Relaxed structures: amorphous SiO2/HfO2 with an oxide layer of 75% Ta and 25% W

Each slab has the added oxide between SiO2 below and HfO2 above. Learned potentials melted, quenched and relaxed it. DFT then relaxed only its middle, for up to 12 steps.

A slab (Hf24O117Si24Ta6W2), relaxed in r2SCAN:
173
Lattice="10.5 0 0 0 10.5 0 0 0 30" pbc="T T F"
O 9.453 3.037 5.24
O 6.88 1.986 5.251
O 0.9 5.006 5.344
O 8.8 5.603 5.465
O 7.811 8.13 5.486
O 8.746 0.333 5.624
O 3.539 5.602 5.642
O 6.226 5.941 5.744
Si 8.409 1.913 5.827
O 4.389 0.881 5.903
O 4.967 3.49 5.949
Si 9.922 4.499 5.86
O 1.839 7.519 5.855
Si 2.026 5.938 6.108
Si 7.684 6.596 6.087
Si 5.539 1.998 6.173
O 10.185 8.838 6.173
Si 8.664 9.329 6.234
O 2.057 10.131 6.155
Si 4.941 5.082 6.26
Si 1.22 8.806 6.597
Si 3.386 0.126 6.944
O 8.416 2.32 7.398
O 10.035 4.465 7.489
O 3.985 9.291 7.63
O 5.978 1.661 7.719
O 1.813 5.718 7.709
O 7.998 6.759 7.702
O 8.048 9.364 7.754
O 4.933 5.23 7.864
O 3.024 1.074 8.188
O 1.264 8.725 8.219
O 1.68 3.224 8.286
Si 0.859 4.606 8.403
O 5.887 7.891 8.413
Si 7.259 2.281 8.513
Si 7.469 8.053 8.554
O 6.827 3.812 8.769
Si 4.512 8.521 8.931
Si 2.82 2.406 9.066
Si 5.343 4.342 9.123
O 4.211 3.188 9.285
O 3.759 7.308 9.733
Si 0.861 8.981 9.746
O 0.533 4.972 9.933
O 9.88 9.619 9.912
O 7.555 1.693 9.979
O 7.927 7.914 10.082
O 4.779 9.613 10.138
O 0.865 7.532 10.433
O 2.217 2.114 10.54
O 5.47 5.138 10.5
O 1.799 10.053 10.489
Si 8.787 9.004 10.918
Si 0.953 6.053 11.057
Si 7.853 2.361 11.441
Si 3.67 6.966 11.354
Si 2.128 0.809 11.463
O 7.496 3.921 11.535
O 2.496 5.863 11.53
O 7.804 10.09 11.521
O 9.43 2.123 11.726
Si 4.343 9.623 11.714
O 3.308 8.409 12.019
O 3.589 0.503 12.094
Ta 6.408 5.336 12.22
O 9.502 8.317 12.181
O 10.444 5.89 12.309
O 4.949 6.58 12.303
O 1.093 1.041 12.685
O 7.011 1.732 12.711
O 7.856 6.395 12.744
O 5.638 9.451 12.654
Si 9.396 6.92 13
Si 10.101 1.539 13.067
Ta 7.136 10.43 13.286
O 9.255 0.261 13.659
O 5.934 4.439 13.835
O 10.022 2.683 14.237
O 9.714 7.323 14.503
O 5.826 0.287 14.84
O 7.725 9.246 14.754
Hf 9.838 9.229 15.226
O 3.588 4.166 15.538
W 5.38 4.074 15.582
O 6.28 7.578 15.899
O 1.129 8.471 15.934
O 0.116 0.528 15.957
O 5.991 2.563 16.029
W 6.143 9.451 16.037
Ta 10.329 2.308 16.097
O 1.378 3.169 16.588
O 6.032 5.262 16.757
O 4.594 8.962 16.877
O 9.447 8.821 17.147
O 8.95 2.621 17.25
O 1.045 5.853 17.253
Ta 2.579 4.519 17.363
O 3.668 6.161 17.371
O 7.151 9.864 17.387
Ta 5.308 7.055 17.526
Ta 0.622 7.646 17.506
O 4.045 3.431 17.988
O 6.836 7.024 18.792
O 1.753 8.211 18.899
O 9.85 0.744 18.996
O 9.758 7.392 19.033
O 1.956 3.981 19.113
O 4.543 7.949 19.099
Hf 8.644 9.663 19.109
O 4.563 0.612 19.203
O 2.057 0.661 19.234
O 9.781 4.311 19.22
O 7.399 0.829 19.289
O 7.247 4.165 19.253
Hf 8.63 2.514 19.401
Hf 3.3 2.289 19.491
Hf 8.525 5.82 19.594
Hf 3.368 9.516 19.636
O 4.849 5.804 20.649
Hf 0.618 0.676 20.668
Hf 5.998 0.668 20.682
Hf 0.707 4.273 20.728
Hf 5.814 7.589 20.711
O 10.01 9.4 20.685
O 4.812 2.546 20.772
Hf 5.956 4.213 20.794
Hf 0.666 7.595 20.769
O 7.288 9.237 20.75
O 10.065 2.438 20.865
O 1.926 5.998 21.132
O 9.926 5.962 21.095
O 4.761 9.418 21.11
O 2.081 2.449 21.17
O 7.34 2.425 21.206
O 7.317 5.995 21.213
O 2.042 9.374 21.194
O 0.912 0.68 22.832
O 6.163 0.683 22.835
O 0.911 4.176 22.827
O 6.162 4.18 22.836
O 0.91 7.679 22.828
O 6.162 7.681 22.835
O 3.443 0.679 23.026
O 8.693 0.685 23.03
O 3.442 4.182 23.023
O 8.691 4.183 23.029
O 3.442 7.68 23.027
O 8.691 7.684 23.035
Hf 2.328 2.43 23.308
Hf 7.577 2.433 23.319
Hf 2.329 5.929 23.309
Hf 7.58 5.933 23.32
Hf 2.329 9.43 23.311
Hf 7.58 9.434 23.318
Hf 4.915 0.68 24.418
Hf 10.167 0.682 24.418
Hf 4.913 4.18 24.418
Hf 10.167 4.18 24.416
Hf 4.916 7.679 24.419
Hf 10.169 7.68 24.419
O 0.965 2.431 24.788
O 3.77 2.433 24.834
O 6.213 2.43 24.795
O 9.022 2.434 24.843
O 0.965 5.928 24.784
O 3.77 5.93 24.84
O 6.214 5.931 24.794
O 9.024 5.931 24.845
O 0.965 9.425 24.787
O 3.771 9.431 24.841
O 6.213 9.43 24.791
O 9.023 9.436 24.845

A slab (Hf24O117Si24Ta6W2), relaxed in r2SCAN:
173
Lattice="10.5 0 0 0 10.5 0 0 0 31" pbc="T T F"
O 8.882 0.385 5.46
O 0.942 1.291 5.553
O 3.593 0.827 5.687
O 0.524 9.231 5.682
O 6.196 0.616 5.772
O 0.556 6.672 5.914
Si 10.387 0.167 6.04
O 2.601 3.229 6.195
Si 7.65 1.052 6.305
Si 2.325 1.642 6.296
O 7.774 2.646 6.253
O 9.667 4.363 6.411
O 2.803 8.039 6.419
Si 1.197 8.036 6.535
O 5.389 7.23 6.602
Si 4.857 0.524 6.67
O 7.023 5.058 6.676
Si 8.195 3.984 7.032
O 4.294 5.002 7.006
Si 0.125 5.529 6.98
Si 5.708 5.776 7.263
Si 4.173 8.086 7.279
Si 2.924 4.26 7.41
O 4.696 9.592 7.372
O 10.269 0.291 7.65
O 1.544 5.079 7.64
O 7.701 0.554 7.857
O 2.305 1.253 7.899
O 4.858 1.587 7.928
O 9.619 6.216 8.074
O 0.794 8.129 8.132
O 8.339 3.732 8.628
O 8.791 8.791 8.554
Si 8.999 10.402 8.56
Si 3.509 1.893 8.806
O 3.242 3.494 8.815
O 3.883 7.493 8.773
Si 9.894 7.629 8.811
O 5.988 5.991 8.851
Si 5.035 6.943 9.795
O 9.462 0.413 10.002
O 10.486 3.567 10.098
Si 8.862 3.709 10.109
O 5.881 8.213 10.295
O 3.691 1.504 10.372
O 9.883 7.434 10.441
O 7.002 0.132 10.66
O 8.13 2.497 10.884
Si 8.349 0.919 11.036
O 8.421 4.957 11.028
O 2.027 5.076 11.058
O 4.405 6.205 11.088
Si 0.973 3.884 11.352
Si 6.496 9.247 11.35
Si 3.377 2.243 11.805
O 1.776 2.561 11.824
O 4.087 3.718 11.935
Si 3.421 5.208 11.897
Si 9.272 7.786 11.917
O 7.882 8.586 11.898
O 2.107 10.15 12.108
O 5.438 9.731 12.445
O 9.003 0.765 12.505
O 0.001 4.381 12.546
Si 8.99 4.969 12.56
O 10.414 8.631 12.697
O 9.011 6.524 12.907
O 3.879 1.392 13.109
O 6.632 1.697 13.247
O 3.012 5.717 13.405
W 1.476 9.291 13.424
O 8.211 3.967 13.569
Ta 8.636 2.084 13.799
Ta 5.406 0.552 13.892
O 2.881 8.238 13.909
O 10.497 2.257 14.245
O 6.162 9.276 14.721
O 1.141 10.486 14.701
O 0.862 7.104 14.978
O 8.095 0.975 15.147
W 2.836 6.577 15.141
O 8.786 7.859 15.378
O 4.546 5.842 15.479
O 5.323 1.139 15.795
Ta 0.767 1.74 15.908
Si 10.076 7.044 15.982
Ta 7.012 8.365 16.03
O 2.587 1.653 16.174
O 2.196 5.357 16.297
O 9.205 2.804 16.366
O 9.745 5.486 16.382
O 3.043 7.878 16.448
O 6.689 3.542 16.521
O 6.878 6.432 16.457
Hf 7.442 1.679 16.907
Ta 5.683 5.062 16.88
O 0.034 0.469 16.978
O 7.706 9.89 17.076
O 0.865 3.469 17.227
Si 9.821 4.076 17.151
O 5.583 8.504 17.317
O 4.22 3.726 17.367
O 10.329 7.877 17.356
Hf 4.098 1.562 17.512
Hf 9.659 9.574 18.051
Hf 2.533 4.568 18.194
O 4.359 6.146 18.181
O 6.003 1.227 18.345
Hf 3.247 8.3 18.394
O 4.041 10.191 18.433
O 8.566 1.126 18.593
O 9.144 4.093 18.618
O 1.978 6.537 18.834
O 1.486 9.39 18.834
Hf 6.189 9.684 18.8
O 2.727 2.53 18.879
O 7.971 8.366 18.942
O 6.473 5.005 18.957
O 5.111 8.051 19.779
Ta 5.211 6.157 19.917
O 1.255 4.419 20.124
O 9.74 9.766 20.112
Hf 8.175 4.692 20.18
O 3.813 4.915 20.438
O 9.671 6.106 20.368
Hf 8.637 1.079 20.528
Hf 1.744 2.546 20.595
Hf 1.304 6.406 20.684
Hf 8.851 7.921 20.651
O 2.769 8.127 20.749
Hf 1.315 9.784 20.744
O 0.17 1.401 20.805
O 7.145 10.098 20.825
O 2.818 0.85 20.927
O 7.576 2.862 20.902
O 7.079 6.416 20.87
O 0.314 8.063 21.376
O 4.849 6.408 22.03
O 4.845 2.844 22.078
O 4.803 9.86 22.148
O 8.254 4.705 22.495
O 8.197 8.133 22.55
Hf 3.881 1.088 22.646
O 8.258 1.071 22.601
O 2.381 2.978 22.564
Hf 3.895 4.592 22.633
O 2.333 6.209 22.575
Hf 3.796 8.181 22.592
O 2.314 9.766 22.7
Hf 6.762 2.867 22.917
Hf 6.761 6.37 22.916
Hf 6.762 9.868 22.92
O 5.871 1.118 23.542
O 5.873 4.618 23.535
O 5.871 8.118 23.543
O 10.347 2.858 23.573
O 10.346 6.364 23.576
O 10.345 9.862 23.584
Hf 9.283 1.116 24.289
Hf 9.285 4.616 24.276
Hf 9.284 8.116 24.285
O 2.924 1.114 24.462
Hf 1.597 2.863 24.509
O 2.926 4.618 24.461
Hf 1.598 6.365 24.511
O 2.928 8.116 24.473
Hf 1.598 9.862 24.515
O 8.069 2.866 24.636
O 8.067 6.36 24.632
O 8.067 9.862 24.642
O 0.558 4.611 25.349
O 0.558 1.116 25.358
O 0.557 8.111 25.356

A slab (Hf24O117Si24Ta6W2), relaxed in r2SCAN:
173
Lattice="10.5 0 0 0 10.5 0 0 0 30" pbc="T T F"
O 8.595 2.858 5.184
O 10.207 0.818 5.448
O 0.786 3.398 5.36
O 5.875 2.416 5.505
O 2.65 5.409 5.523
O 3.262 2.797 5.659
O 3.583 8.041 5.732
O 1.741 9.798 5.724
Si 10.053 2.413 5.786
O 4.184 0.282 5.944
Si 7.246 3.088 6.085
Si 2.167 3.931 6.064
O 9.866 8.601 6.143
Si 4.482 1.883 6.189
O 5.073 6.066 6.296
Si 3.532 6.531 6.336
O 7.477 7.368 6.334
Si 3.209 9.513 6.32
Si 0.245 10.005 6.258
O 7.181 4.684 6.368
Si 6.567 6.095 6.871
Si 8.673 8.107 7.166
O 10.048 2.59 7.396
O 7.49 2.323 7.494
O 2.063 4.099 7.698
O 4.572 2.184 7.779
O 0.291 10.341 7.849
O 2.935 6.519 7.857
O 3.147 9.309 7.922
O 8.343 9.506 7.961
Si 8.811 2.454 8.416
O 8.938 7.068 8.435
O 6.499 6.269 8.492
Si 2.335 5.307 8.769
Si 9.527 10.202 8.858
Si 4.341 3.054 9.222
O 8.939 1.117 9.308
O 3.816 4.631 9.293
Si 7.508 7.148 9.414
O 8.99 3.667 9.455
O 6.685 8.569 9.536
Si 2.849 9.527 9.505
O 0.997 5.539 9.584
O 1.895 0.298 9.833
O 5.781 2.844 10.016
O 3.124 2.435 10.089
O 9.955 9.34 10.179
O 4.305 9.687 10.18
O 1.956 8.386 10.299
Si 5.852 9.461 10.596
Si 1.917 1.624 10.742
O 6.56 0.411 10.788
O 0.418 2.28 10.798
Si 9.53 3.168 10.915
O 7.693 6.735 10.963
Si 0.54 8.569 11.125
Si 6.606 1.996 11.161
Si 0.673 5.594 11.174
O 8.159 2.495 11.515
O 0.044 7.041 11.494
O 10.07 4.511 11.669
O 2.16 5.378 11.752
O 5.824 8.577 11.969
O 2.38 1.275 12.233
O 5.827 2.159 12.553
Ta 7.199 7.391 12.745
O 0.589 9.117 12.673
O 4.435 4.387 12.811
O 8.5 8.714 12.85
Si 3.185 5.392 12.993
O 6.881 5.527 13.192
O 3.654 6.97 13.227
Si 5.093 3.12 13.608
Si 2.734 1.147 13.786
O 3.282 10.088 13.988
Ta 9.999 8.215 14.067
O 3.909 2.184 14.233
O 2.339 4.834 14.225
O 8.7 6.691 14.259
Ta 4.234 8.411 14.346
O 6.012 7.957 14.352
O 1.338 1.652 14.536
O 6.229 3.608 14.694
O 9.207 3.669 14.704
Ta 7.717 4.853 14.757
O 0.831 7.167 14.84
O 9.621 9.361 15.493
Ta 0.265 2.786 15.668
O 3.449 7.446 15.792
O 7.097 0.717 15.944
Hf 1.968 5.833 15.865
O 4.689 9.567 16.18
O 0.57 4.512 16.353
O 7.294 5.479 16.51
O 9.652 1.696 16.61
O 3.572 4.532 16.585
O 4.745 1.871 16.838
Hf 8.718 10.369 16.92
W 5.7 0.417 17.045
O 1.885 2.377 17.002
O 7.215 9.073 17.43
O 1.735 9.518 17.485
Hf 3.342 8.474 17.613
W 3.264 3.202 17.782
O 2.053 6.594 17.827
Hf 6.514 5.781 18.301
O 6.701 0.636 18.641
O 5.276 4.21 18.596
O 4.579 9.956 18.584
O 5.024 7.263 18.729
O 9.598 10.462 18.812
O 2.363 4.232 18.928
O 10.321 4.366 19.013
O 3.827 2.036 19.126
O 0.024 7.492 19.203
Ta 1.078 5.771 19.302
Hf 6.401 8.956 19.273
Hf 0.971 9.534 19.328
O 7.554 7.215 19.367
O 2.707 8.413 19.637
O 7.515 4.702 19.744
O 1.987 0.409 20.262
Hf 3.896 0.467 20.42
Hf 5.852 3.63 20.391
O 7.666 2.352 20.53
Hf 8.751 0.649 20.623
Hf 9.206 3.829 20.553
Hf 9.091 7.602 20.628
O 2.236 6.047 20.736
Hf 3.907 7.141 20.654
O 7.755 9.35 20.699
O 10.161 2.084 21.048
O 5.173 5.538 21.043
O 4.972 9.052 20.998
O 10.034 5.734 21.073
O 10.281 9.224 21.096
O 5.122 1.947 21.18
O 3.802 0.376 22.73
O 9.053 0.382 22.724
O 3.799 3.88 22.728
O 9.047 3.881 22.726
O 3.801 7.38 22.731
O 9.05 7.373 22.728
O 1.078 0.375 22.927
O 6.33 0.376 22.917
O 1.076 3.876 22.931
O 6.326 3.876 22.918
O 1.078 7.37 22.929
O 6.328 7.377 22.919
Hf 5.212 2.125 23.209
Hf 10.463 2.125 23.212
Hf 5.212 5.626 23.208
Hf 10.462 5.623 23.218
Hf 5.211 9.127 23.212
Hf 10.465 9.123 23.211
Hf 2.549 0.373 24.316
Hf 7.799 0.376 24.308
Hf 2.55 3.874 24.317
Hf 7.796 3.875 24.309
Hf 2.549 7.372 24.318
Hf 7.797 7.375 24.31
O 1.401 2.124 24.742
O 3.842 2.125 24.682
O 6.649 2.126 24.735
O 9.09 2.128 24.681
O 1.403 5.623 24.749
O 3.845 5.626 24.685
O 6.65 5.626 24.734
O 9.091 5.625 24.689
O 1.401 9.122 24.741
O 3.843 9.128 24.688
O 6.651 9.126 24.736
O 9.091 9.129 24.678

A slab (Hf24O117Si24Ta6W2), relaxed in r2SCAN:
173
Lattice="10.5 0 0 0 10.5 0 0 0 30" pbc="T T F"
O 2.804 2.815 5.343
O 8.186 3.61 5.324
O 5.684 2.677 5.49
O 4.209 0.537 5.554
O 9.304 6.249 5.581
O 7.726 0.898 5.708
O 0.268 4.088 5.664
O 0.856 7.983 5.766
Si 4.201 2.12 5.916
Si 7.235 2.443 5.999
Si 9.264 4.665 5.997
O 8.827 8.846 6.007
O 6.186 9.282 5.987
O 3.549 8.567 6.074
Si 1.425 3.113 6.235
Si 9.853 7.605 6.317
Si 4.667 9.713 6.375
Si 7.643 9.903 6.4
O 0.707 1.694 6.628
Si 2.077 8.446 6.749
O 1.689 9.894 7.354
O 4.124 2.274 7.522
O 7.365 2.613 7.621
O 1.978 3.761 7.62
O 8.797 4.752 7.552
Si 0.971 0.713 7.911
O 10.065 7.369 7.943
O 2.145 7.383 7.982
O 4.688 10.034 7.963
O 7.71 10.076 8.01
Si 2.926 2.761 8.489
Si 7.881 3.848 8.539
O 10.11 0.345 8.674
O 5.622 7.46 8.818
O 1.993 1.491 8.919
Si 0.854 7.152 8.946
O 6.753 4.937 8.953
Si 4.925 8.924 9.161
Si 8.619 10.482 9.284
O 8.873 3.391 9.672
O 0.928 5.698 9.73
O 3.506 3.537 9.787
Si 6.253 6.256 9.755
O 3.549 8.661 10.035
O 0.813 8.281 10.096
O 7.822 1.077 10.21
O 8.71 9.154 10.167
O 5.679 9.514 10.519
O 5.718 2.685 10.745
O 5.115 5.499 10.679
O 7.405 6.9 10.696
Si 4.639 3.896 10.891
Si 9.222 3.442 11.232
Si 0.84 5.296 11.332
Si 8.242 8.153 11.337
Si 6.973 1.862 11.374
Si 4.362 9.04 11.431
O 10.343 2.306 11.489
O 9.778 4.913 11.611
Si 0.687 8.055 11.693
O 7.89 3.057 12.035
O 1.612 4.024 12.01
O 9.648 7.7 12.025
O 1.45 6.633 12.052
O 4.493 7.714 12.331
O 3.75 10.217 12.312
O 4.171 4.149 12.42
O 7.467 8.894 12.515
O 1.288 9.313 12.47
O 6.661 0.908 12.626
Si 0.933 2.65 12.649
O 1.929 1.412 12.86
Ta 4.152 5.985 13.094
Si 2.347 10.371 13.113
O 9.502 0.512 13.636
Ta 7.804 10.367 13.76
O 0.151 2.907 14.054
O 4.581 1.826 14.318
O 2.809 6.172 14.337
O 5.321 5.968 14.431
O 2.508 9.962 14.662
O 7.809 8.816 15.009
Ta 9.41 1.971 15.235
O 7.741 0.945 15.346
O 8.357 3.469 15.736
O 7.886 6.168 15.746
O 3.539 4.063 15.799
W 4.137 2.363 15.874
Ta 3.814 6.092 16.104
O 3.854 8.077 16.179
O 2.891 1.21 16.488
W 7.819 7.836 16.502
Ta 2.86 9.635 16.532
O 10.356 1.717 16.742
O 10.168 5.394 16.728
O 5.558 2.059 16.931
O 5.356 5.633 17.035
O 1.344 8.818 17.039
Ta 8.465 4.806 17.054
O 6.295 8.431 17.184
O 2.443 6.033 17.398
O 9.178 8.558 17.352
O 7.795 6.409 18.236
O 3.91 10.04 18.278
Hf 0.831 5.349 18.391
O 7.12 3.812 18.468
O 1.702 3.496 18.584
O 9.614 3.852 18.579
O 1.488 0.286 18.706
O 9.466 0.268 18.817
Hf 0.241 9.105 18.782
O 6.579 0.258 18.887
Hf 0.38 1.946 18.937
O 4.523 3.741 18.886
Hf 5.857 2.137 18.974
Hf 5.721 5.413 19.038
O 10.397 7.07 19.036
O 4.652 7.178 18.99
Hf 5.571 9.01 18.997
O 2.004 5.51 20.145
O 7.242 8.648 20.111
O 1.928 8.728 20.06
Hf 2.941 0.141 20.17
Hf 3.006 3.643 20.211
Hf 8.647 7.032 20.194
Hf 8.161 0.104 20.256
Hf 8.407 3.771 20.283
Hf 3.153 7.141 20.332
O 4.441 1.713 20.455
O 1.908 1.91 20.501
O 7.237 2.066 20.451
O 7.191 5.479 20.486
O 9.754 2.071 20.655
O 9.662 8.96 20.667
O 4.42 9.064 20.731
O 9.725 5.335 20.769
O 4.451 5.391 20.758
O 3.303 0.173 22.355
O 8.554 0.166 22.355
O 3.299 3.662 22.351
O 8.55 3.67 22.354
O 3.304 7.168 22.35
O 8.553 7.166 22.356
O 5.832 0.167 22.546
O 5.828 3.665 22.548
O 0.58 7.165 22.544
O 0.58 0.166 22.552
O 0.578 3.667 22.55
O 5.83 7.168 22.552
Hf 4.713 1.915 22.838
Hf 9.966 1.916 22.838
Hf 4.717 5.416 22.834
Hf 9.964 5.416 22.839
Hf 4.718 8.918 22.836
Hf 9.966 8.915 22.839
Hf 2.052 0.166 23.94
Hf 7.301 0.166 23.938
Hf 2.051 3.665 23.938
Hf 7.299 3.665 23.938
Hf 2.052 7.165 23.933
Hf 7.303 7.166 23.942
O 3.345 1.918 24.314
O 8.593 1.919 24.309
O 3.346 5.415 24.304
O 8.595 5.418 24.314
O 3.346 8.918 24.306
O 8.596 8.916 24.312
O 0.903 1.917 24.366
O 6.152 1.915 24.365
O 0.905 5.419 24.364
O 6.154 5.416 24.363
O 0.905 8.913 24.365
O 6.155 8.92 24.366

A slab (Hf24O117Si24Ta6W2), relaxed in r2SCAN:
173
Lattice="10.5 0 0 0 10.5 0 0 0 30" pbc="T T F"
O 7.322 1.73 5.237
O 6.641 9.567 5.317
O 9.236 10.458 5.346
O 7.495 7.1 5.503
O 0.609 8.67 5.462
O 7.77 4.581 5.555
O 1.306 0.767 5.706
Si 7.697 0.242 5.79
O 10.034 6.24 5.769
O 4.83 7.526 5.905
O 2.22 6.694 5.963
Si 6.352 8.117 6.049
Si 0.179 10.134 6
Si 7.357 3.101 6.144
Si 8.454 5.959 6.145
O 3.028 2.708 6.176
O 4.219 4.967 6.265
Si 0.727 7.261 6.263
Si 3.73 6.478 6.529
O 5.844 3.1 6.761
Si 1.938 1.7 6.878
Si 4.263 3.494 6.932
O 8.655 2.882 7.072
O 7.672 0.173 7.424
O 6.643 8.289 7.632
O 0.143 10.117 7.631
O 0.671 2.4 7.679
O 8.443 6.073 7.778
O 0.541 7.594 7.863
O 2.887 0.908 7.964
O 3.634 6.554 8.127
Si 9.725 2.888 8.26
Si 7.491 9.409 8.432
O 3.903 3.24 8.524
Si 0.024 8.908 8.711
O 10.012 4.357 8.894
O 8.906 8.878 8.991
Si 3.315 1.825 9.231
Si 8.894 5.47 9.162
O 9.673 1.959 9.605
O 6.668 10.199 9.617
O 7.593 4.774 9.715
Si 3.81 6.019 9.729
O 6.422 2.518 9.861
O 5.054 4.976 9.95
O 4.406 1.029 10.101
O 1.978 1.954 10.145
O 9.476 6.604 10.113
O 0.847 9.162 10.072
Si 6.02 1.009 10.347
O 2.43 5.279 10.283
Si 6.337 4.061 10.379
Si 0.433 2.039 10.668
O 4.145 7.264 10.757
O 0.458 3.534 11.34
Si 1.461 4.829 11.531
Si 0.297 9.574 11.549
O 0.082 0.692 11.568
Si 9.674 6.823 11.698
O 6.385 0.942 11.921
O 9.663 8.452 11.916
O 6.645 4.098 11.962
O 0.61 6.131 12.023
O 5.687 9.026 12.129
Si 4.906 7.615 12.171
O 8.523 6.061 12.487
O 6.005 6.507 12.506
O 2.369 4.38 12.803
O 1.326 9.321 12.803
Si 7.093 5.378 12.866
Si 6.108 10.302 13.04
O 3.884 7.738 13.434
O 4.846 0.234 13.991
O 7.404 10.103 14.007
O 4.689 4.726 14.213
O 1.344 1.093 14.388
O 7.253 4.865 14.372
W 1.091 9.927 14.538
Ta 2.94 4.221 14.567
O 3.535 2.464 14.863
O 9.924 9.654 15.135
Ta 3.762 7.54 15.338
O 2.665 6.111 15.361
O 5.549 6.772 15.444
O 2.448 9.111 15.443
O 1.316 3.908 15.603
Ta 4.815 1.216 15.662
Ta 5.911 4.463 15.719
O 6.117 2.556 15.767
Ta 7.923 10.015 15.92
O 6.088 10.379 16.283
O 0.468 1.582 16.83
O 7.878 8.342 16.787
O 4.323 4.548 16.903
O 8.521 0.816 17.035
O 6.954 5.257 17.049
O 3.777 1.084 17.233
W 0.613 3.26 17.15
O 9.606 4.291 17.168
O 4.304 8.065 17.156
Hf 6.309 7.131 17.286
O 2.032 3.516 18.332
O 7.659 2.9 18.9
Hf 3.728 4.711 18.949
O 2.558 6.417 18.881
O 5.125 6.452 18.899
O 7.68 6.622 18.905
O 2.549 9.874 18.949
O 10.181 2.835 19.028
O 10.175 6.448 19.035
O 10.221 9.849 18.959
O 5.023 9.911 19.021
Hf 8.809 1.119 19.139
O 4.661 2.767 19.105
Hf 8.864 4.69 19.093
O 7.724 9.821 19.056
Ta 3.819 0.922 19.16
Hf 3.64 8.14 19.224
Hf 8.961 8.198 19.393
O 2.254 1.356 20.297
Hf 6.279 2.926 20.419
Hf 1.118 6.37 20.433
Hf 1.046 9.942 20.423
Hf 1.033 2.99 20.517
Hf 6.351 6.403 20.55
Hf 6.377 9.883 20.549
O 2.246 4.597 20.602
O 7.444 4.683 20.619
O 7.416 1.181 20.687
O 2.156 8.145 20.666
O 4.919 4.708 20.804
O 4.886 1.057 20.907
O 10.195 1.117 20.91
O 10.143 4.631 20.863
O 4.901 8.118 20.892
O 7.495 8.131 20.882
O 10.197 8.203 20.972
O 0.801 2.895 22.592
O 6.049 2.9 22.586
O 0.803 6.4 22.591
O 6.051 6.396 22.584
O 0.802 9.897 22.596
O 6.052 9.897 22.585
O 3.52 2.897 22.777
O 8.775 2.899 22.785
O 3.525 6.398 22.785
O 8.773 6.401 22.78
O 3.524 9.9 22.778
O 8.777 9.898 22.786
Hf 4.64 1.149 23.065
Hf 9.892 1.149 23.077
Hf 4.638 4.647 23.067
Hf 9.888 4.651 23.071
Hf 4.64 8.15 23.065
Hf 9.892 8.148 23.076
Hf 2.054 2.896 24.175
Hf 7.301 2.897 24.172
Hf 2.054 6.397 24.176
Hf 7.301 6.397 24.17
Hf 2.059 9.897 24.177
Hf 7.304 9.896 24.172
O 6.008 1.15 24.539
O 6.004 4.648 24.542
O 0.756 4.652 24.544
O 6.008 8.149 24.539
O 0.76 1.149 24.553
O 3.204 1.148 24.594
O 8.449 1.148 24.598
O 3.199 4.644 24.596
O 8.446 4.65 24.595
O 0.762 8.147 24.551
O 8.45 8.146 24.598
O 3.204 8.151 24.595
